Relaxed structures: Pnma Li3PO4(101) on F-43m InP(100)

1 cell of Li3PO4(101) on 4 of InP(100), with [010] along [001]; the film is strained by +2.5% and −2.9% in the plane and +0.4% along its normal. The learned potential PET-MAD placed the film on the substrate, for up to three pairs of terminations. DFT then relaxed up to 6 Å on each side of the interface, with the rest of the substrate held and the rest of the film rigid, and the same atoms of each slab alone.

The interface (32 In, 48 Li, 64 O and 48 P atoms), relaxed in r2SCAN+rVV10:
192
Lattice="4.162 4.162 0 -8.3241 8.3241 0 0 0 53.76" pbc="T T F"
In -0.001 0.005 6.761
In -4.163 4.167 6.761
P 0.001 2.387 6.969
P 0.001 5.946 6.967
P -4.161 6.549 6.969
P -4.161 10.108 6.967
In -2.08 6.242 8.522
In 2.078 6.243 8.523
In -6.242 10.404 8.522
In -2.084 10.405 8.523
P -2.088 4.161 10.01
P 2.088 4.16 10.01
P -6.25 8.323 10.01
P -2.074 8.322 10.01
In 0 0 11.473
In -4.162 4.162 11.473
In 0 4.162 11.473
In -4.162 8.324 11.473
P 0 2.081 12.945
P -4.162 6.243 12.945
P 0 6.243 12.945
P -4.162 10.405 12.945
In -2.081 2.081 14.416
In 2.081 2.081 14.416
In -6.243 6.243 14.416
In -2.081 6.243 14.416
P -2.081 4.162 15.888
P 2.081 4.162 15.888
P -6.243 8.324 15.888
P -2.081 8.324 15.888
In 0 0 17.359
In -4.162 4.162 17.359
In 0 4.162 17.359
In -4.162 8.324 17.359
P 0 2.081 18.831
P -4.162 6.243 18.831
P 0 6.243 18.831
P -4.162 10.405 18.831
In -2.081 2.081 20.302
In 2.081 2.081 20.302
In -6.243 6.243 20.302
In -2.081 6.243 20.302
P -2.081 4.162 21.774
P 2.081 4.162 21.774
P -6.243 8.324 21.774
P -2.081 8.324 21.774
In 0 0 23.245
In -4.162 4.162 23.245
In 0 4.162 23.245
In -4.162 8.324 23.245
P -0.064 2.107 24.732
P -4.107 6.24 24.693
P 0.044 6.219 24.743
P -4.188 10.406 24.69
In 2.039 2.162 26.147
In -2.058 10.36 26.097
In -2.039 6.231 26.209
In -2.09 2.102 26.314
P -6.515 8.338 27.498
P -1.761 8.318 27.671
P 2.315 4.13 27.875
P -2.353 4.219 27.875
In -4.155 8.386 27.998
In -0.025 4.04 28.67
Li -3.755 12.006 29.482
Li 1.841 6.378 29.589
O -4.411 8.627 30.148
O -2.754 10.523 30.11
O -0.625 2.618 30.245
Li -5.39 7.188 30.726
O 0.812 5.268 30.754
P -3.245 9.313 30.9
Li 2.211 3.906 30.981
O -0.132 0.348 31.196
O -2.146 8.29 31.196
Li -0.339 8.485 31.185
Li -2.407 6.483 31.305
P 0.115 1.866 31.38
O 1.602 2.192 31.363
O -4.171 6.071 31.734
P 0.332 5.714 32.167
O -3.803 9.812 32.248
O -1.182 5.458 32.326
O 0.594 7.233 32.313
Li -5.588 9.528 32.498
Li -3.504 11.618 32.487
O -0.482 2.301 32.741
Li -1.788 3.675 32.772
O -5.751 7.61 32.904
P -4.656 6.537 33.125
O 1.104 4.932 33.252
Li -2.833 8.886 33.533
Li 0.85 3.09 33.876
Li 2.923 5.19 33.914
O -5.217 5.341 33.912
O -3.459 7.111 33.906
Li 0.114 7.993 34.149
Li -1.953 5.926 34.169
O -5.989 10.225 34.286
O -4.217 12.014 34.255
Li -6.57 8.427 34.633
O -2.217 4.093 34.715
P -4.757 10.787 35.032
O -3.666 9.713 35.188
Li 0.669 5.364 35.281
O -0.688 6.737 35.331
Li -1.809 9.941 35.65
O -1.701 1.811 35.684
O 0.061 3.572 35.68
Li -3.893 7.856 35.656
P -1.458 3.333 35.822
O -5.728 7.605 36.116
O -5.212 11.262 36.426
P -1.159 7.211 36.72
Li 1.277 2.688 36.888
Li 3.357 4.765 36.895
O -2.677 6.971 36.861
O -0.916 8.733 36.859
O -1.927 3.808 37.212
Li -3.286 5.178 37.265
O -7.271 9.159 37.382
P -6.192 8.064 37.514
O -0.389 6.428 37.8
Li -4.382 10.414 37.924
O -6.741 6.841 38.278
O -4.978 8.615 38.29
Li -0.641 4.602 38.364
Li 1.441 6.692 38.366
Li -3.478 7.44 38.615
Li -1.391 9.513 38.612
O 0.863 3.429 38.685
O 2.626 5.203 38.698
Li 0.266 1.63 39.055
O -3.727 5.616 39.178
P 2.077 3.979 39.462
O -5.168 11.206 39.592
Li -0.83 6.863 39.715
O -2.187 8.235 39.765
O -3.2 3.31 40.118
O -1.438 5.07 40.114
Li -5.392 9.355 40.091
Li -3.308 11.44 40.084
P -2.956 4.831 40.257
O -7.226 9.104 40.55
O 1.614 4.436 40.86
P -2.657 8.71 41.155
Li -0.222 4.187 41.323
Li 1.858 6.264 41.329
O -4.176 8.47 41.295
O -2.415 10.231 41.294
O -3.426 5.307 41.647
Li -4.785 6.677 41.699
O -0.446 2.334 41.816
P 0.633 1.239 41.948
O -1.891 7.941 42.25
Li 2.453 3.579 42.358
O -8.246 8.346 42.715
O -6.466 10.111 42.711
Li -2.164 6.142 42.766
Li -0.064 8.188 42.782
Li -4.973 8.939 43.049
Li -2.89 11.027 43.039
O 1.116 6.677 43.126
O -0.695 4.933 43.22
Li -1.195 3.047 43.488
O -5.178 7.071 43.568
P 0.593 5.461 43.921
O 1.652 4.36 44.019
O -3.705 9.763 44.149
Li -2.328 8.44 44.162
Li 1.43 2.443 44.515
Li 3.556 4.582 44.543
O -4.646 4.812 44.556
P -4.476 6.342 44.725
O -2.928 6.631 44.686
O -0.361 2.213 44.917
Li -1.626 5.338 45.196
O 0.14 5.947 45.319
Li 0.552 7.745 45.543
P -4.136 10.151 45.594
O -5.669 9.925 45.748
O -3.956 11.68 45.789
O -1.887 3.793 46.121
O -4.975 6.837 46.074
Li -6.36 8.159 46.158
P -0.811 2.684 46.342
Li -3.408 7.586 46.647
O -3.333 9.339 46.587
Li 2.498 3.395 46.808
Li 0.878 5.157 46.87
O -1.46 1.475 47.038
O 0.428 3.316 47.012

The strained slab of Pnma Li3PO4(101) alone (48 Li, 64 O and 16 P atoms), relaxed in r2SCAN+rVV10:
128
Lattice="4.162 4.162 0 -8.3241 8.3241 0 0 0 30.24" pbc="T T F"
O -4.549 8.701 6.557
O -2.7 10.578 6.568
Li -5.015 6.856 6.71
Li -6.705 8.535 6.759
Li 1.587 6.722 6.869
O -0.824 2.659 6.994
P -3.331 9.345 7.25
Li 2.162 3.804 7.43
O 0.834 5.184 7.521
O -2.226 8.262 7.463
O -0.233 0.327 7.836
O 1.515 2.047 7.802
P -0.016 1.861 7.991
Li -2.424 6.536 8.033
O -4.223 6.134 8.271
Li -0.668 8.526 8.373
O -3.792 9.797 8.677
P 0.335 5.689 8.867
O 0.621 7.236 8.914
O -1.196 5.515 9.036
Li -5.588 9.561 9.058
Li -3.549 11.596 9.063
O -0.407 2.293 9.437
Li -1.731 3.672 9.412
O -5.804 7.653 9.571
P -4.708 6.587 9.671
O 1.062 4.983 10.027
Li -2.962 8.962 10.109
O -5.243 5.303 10.374
Li 0.857 3.107 10.549
Li 2.932 5.188 10.543
O -3.495 7.113 10.47
Li -1.98 5.932 10.814
Li 0.138 7.994 10.817
O -5.977 10.242 10.883
O -4.208 12.019 10.882
Li -6.576 8.449 11.235
O -2.229 4.101 11.349
P -4.759 10.8 11.649
O -3.67 9.714 11.793
Li 0.663 5.364 11.903
O -0.694 6.736 11.953
O -1.707 1.81 12.306
O 0.054 3.571 12.302
Li -3.9 7.856 12.279
Li -1.815 9.941 12.272
P -1.464 3.332 12.444
O -5.734 7.605 12.738
O -5.218 11.261 13.048
P -1.165 7.211 13.343
Li 1.271 2.688 13.511
Li 3.351 4.765 13.517
O -2.683 6.97 13.483
O -0.922 8.732 13.482
O -1.933 3.807 13.835
Li -3.292 5.178 13.887
O -7.277 9.159 14.004
P -6.198 8.064 14.136
O -0.395 6.428 14.422
Li -4.388 10.413 14.546
O -6.747 6.84 14.9
O -4.984 8.614 14.912
Li -0.647 4.601 14.986
Li 1.435 6.691 14.989
Li -3.484 7.439 15.237
Li -1.397 9.512 15.234
O 0.857 3.428 15.308
O 2.62 5.202 15.321
Li 0.26 1.629 15.677
O -3.733 5.615 15.8
P 2.071 3.978 16.085
O -5.174 11.205 16.214
Li -0.836 6.863 16.337
O -2.193 8.235 16.387
O -3.206 3.309 16.741
O -1.444 5.07 16.736
Li -5.398 9.354 16.713
Li -3.314 11.439 16.707
P -2.963 4.831 16.879
O -7.233 9.104 17.173
O 1.608 4.436 17.483
P -2.663 8.709 17.777
Li -0.228 4.186 17.945
O -4.182 8.469 17.918
O -2.421 10.231 17.916
Li 1.852 6.263 17.951
O -3.432 5.306 18.269
Li -4.791 6.676 18.322
O -0.452 2.334 18.438
P 0.627 1.238 18.57
O -1.897 7.94 18.872
Li 2.447 3.578 18.98
O -8.252 8.345 19.337
O -6.473 10.11 19.334
Li -2.17 6.142 19.388
Li -0.07 8.187 19.404
O 1.11 6.676 19.749
Li -4.979 8.938 19.672
Li -2.896 11.026 19.662
O -0.702 4.932 19.843
Li -1.201 3.046 20.111
O -5.184 7.071 20.19
P 0.587 5.46 20.543
O 1.646 4.36 20.642
Li -2.334 8.439 20.784
O -3.712 9.762 20.771
Li 1.424 2.443 21.137
Li 3.55 4.581 21.165
O -4.652 4.811 21.178
P -4.482 6.341 21.347
O -2.934 6.63 21.309
O -0.367 2.213 21.539
Li -1.632 5.338 21.818
O 0.134 5.947 21.942
Li 0.546 7.744 22.165
P -4.142 10.15 22.217
O -5.675 9.924 22.37
O -3.962 11.679 22.411
O -1.893 3.793 22.743
O -4.981 6.836 22.696
Li -6.366 8.159 22.78
P -0.817 2.683 22.964
O -3.34 9.339 23.209
Li -3.414 7.585 23.269
Li 2.492 3.394 23.431
Li 0.872 5.156 23.492
O 0.422 3.315 23.634
O -1.466 1.475 23.66

The interface (32 In, 48 Li, 64 O and 48 P atoms), relaxed in r2SCAN+rVV10:
192
Lattice="4.162 4.162 0 -8.3241 8.3241 0 0 0 56" pbc="T T F"
P 0.004 6.188 7.057
P -4.158 10.35 7.057
In -1.606 6.25 8.88
In 1.603 6.253 8.89
In -5.768 10.412 8.88
In -2.56 10.415 8.89
P -2.086 4.17 10.291
P 2.081 4.167 10.288
P -6.248 8.332 10.291
P -2.081 8.329 10.288
In -0.003 0.025 11.786
In -0.002 4.137 11.782
In -4.165 4.187 11.786
In -4.164 8.3 11.782
P 0 2.081 13.251
P -4.162 6.243 13.251
P 0 6.243 13.251
P -4.162 10.405 13.251
In -2.081 2.081 14.722
In 2.081 2.081 14.722
In -6.243 6.243 14.722
In -2.081 6.243 14.722
P -2.081 4.162 16.194
P 2.081 4.162 16.194
P -6.243 8.324 16.194
P -2.081 8.324 16.194
In 0 0 17.665
In -4.162 4.162 17.665
In 0 4.162 17.665
In -4.162 8.324 17.665
P 0 2.081 19.137
P -4.162 6.243 19.137
P 0 6.243 19.137
P -4.162 10.405 19.137
In -2.081 2.081 20.608
In 2.081 2.081 20.608
In -6.243 6.243 20.608
In -2.081 6.243 20.608
P -2.081 4.162 22.08
P 2.081 4.162 22.08
P -6.243 8.324 22.08
P -2.081 8.324 22.08
In 0 0 23.551
In -4.162 4.162 23.551
In 0 4.162 23.551
In -4.162 8.324 23.551
P 0 2.081 25.023
P -4.162 6.243 25.023
P 0 6.243 25.023
P -4.162 10.405 25.023
In -2.098 6.244 26.44
In 2.114 6.182 26.472
In -2.124 10.431 26.529
In -6.221 10.387 26.55
P -2.067 4.152 27.8
P 2.108 4.146 28.037
P -2.009 8.316 28.007
P -6.319 8.331 28.143
In -4.104 7.62 29.184
In 0.171 7.461 29.273
In -0.078 4.58 29.376
In -0.131 0.633 29.597
P -4.407 5.493 30.651
P -0.587 2.707 30.954
O -7.744 7.765 31.503
Li -6.231 6.708 31.825
O -5.207 9.996 31.762
Li -2.746 3.538 32.043
O -3.227 5.508 31.983
Li -6.976 9.576 32.049
P -4.663 11.235 32.441
O 2.612 3.963 32.798
O -0.171 7.037 32.833
Li -1.543 8.303 32.835
Li 0.794 3.672 33.033
Li -1.117 1.548 33.224
O -3.301 7.738 33.184
P -3.705 6.286 33.317
O -5.226 6.09 33.357
O 0.68 1.869 33.703
O -3.917 10.83 33.756
P 0.285 6.47 34.18
O -2.342 2.563 34.298
O 0.036 4.95 34.295
Li -4.258 9.001 34.267
O -3.056 5.62 34.532
Li -6.403 6.902 34.559
Li -1.696 4.312 34.781
O -6.045 8.711 34.972
P 1.162 1.443 35.091
O -0.454 7.199 35.327
Li -4.846 11.592 35.344
Li -4.37 4.881 35.84
Li -2.291 6.953 35.824
O -0.052 0.868 35.856
O 1.704 2.672 35.851
Li -1.555 2.055 36.118
Li 0.538 4.169 36.094
O -5.831 6.096 36.23
O -3.429 8.471 36.155
Li -5.234 7.913 36.583
O -1.31 3.9 36.663
P -2.906 9.685 36.96
O -4.006 10.758 37.054
Li -0.044 6.785 37.225
O 1.328 5.428 37.275
O -3.597 4.414 37.628
O -1.837 6.176 37.624
Li -7.953 8.468 37.594
Li -5.876 10.546 37.6
P -2.076 4.658 37.766
O -6.127 8.712 38.06
O -2.471 9.228 38.37
P 1.803 4.957 38.664
O -0.838 1.037 38.803
O 1.563 3.438 38.805
Li -4.805 5.31 38.839
Li -2.72 7.392 38.832
Li -0.23 2.829 39.209
O -1.6 4.188 39.156
O -4.573 7.168 39.326
P -5.668 8.248 39.458
O 1.02 5.727 39.744
Li -3.319 10.057 39.868
O -6.891 7.698 40.222
O -5.117 9.462 40.234
Li -2.879 3.394 40.31
Li -0.807 5.475 40.308
Li -0.058 0.562 40.556
Li 2.031 2.638 40.559
O -4.368 4.58 40.642
O -1.979 6.979 40.629
Li -3.779 6.382 40.999
O 0.208 2.388 41.122
P -1.43 8.193 41.406
O -2.527 9.271 41.536
O 2.827 3.929 41.709
Li 1.455 5.286 41.659
Li -6.454 6.969 42.028
Li -4.378 9.047 42.035
O -2.098 2.916 42.062
O -0.338 4.677 42.058
P -0.577 3.159 42.201
O -4.628 7.213 42.494
O -0.972 7.729 42.804
P 3.302 3.458 43.099
O -7.663 7.863 43.238
O -5.263 10.264 43.239
Li -3.306 3.811 43.273
Li -1.221 5.894 43.267
Li 1.269 1.33 43.643
O -0.101 2.69 43.591
O -3.074 5.67 43.76
P -4.169 6.749 43.892
O 2.533 4.224 44.194
Li -1.829 8.568 44.302
Li -1.383 1.889 44.726
Li 0.734 3.951 44.71
O -5.387 6.194 44.659
O -3.622 7.973 44.655
Li -6.867 7.388 44.983
Li -4.793 9.467 44.993
O -2.893 3.07 45.07
O -0.476 5.42 45.164
Li -2.362 4.921 45.432
O -6.661 9.261 45.512
P 0.052 6.708 45.865
O -1.048 7.768 45.963
Li 3.032 3.788 46.106
O -3.969 10.734 46.093
O -0.597 1.469 46.5
Li -4.989 5.51 46.487
Li -2.965 7.546 46.459
O 1.223 3.187 46.63
P 0.933 1.639 46.669
O -3.195 5.755 46.861
Li -0.07 4.489 47.14
O 0.539 6.255 47.264
Li -1.825 2.506 47.487
P -3.581 10.304 47.538
O -6.215 6.321 47.733
O -3.807 8.77 47.692
O -6.896 9.464 48.018
O -1.615 4.228 48.065
Li -5.573 8.08 48.102
P -2.724 5.304 48.286
O -4.393 11.106 48.531
Li 2.177 2.708 48.591
Li -0.251 6.993 48.814
Li -2.014 8.613 48.752
O -3.933 4.655 48.982
O -2.092 6.544 48.956
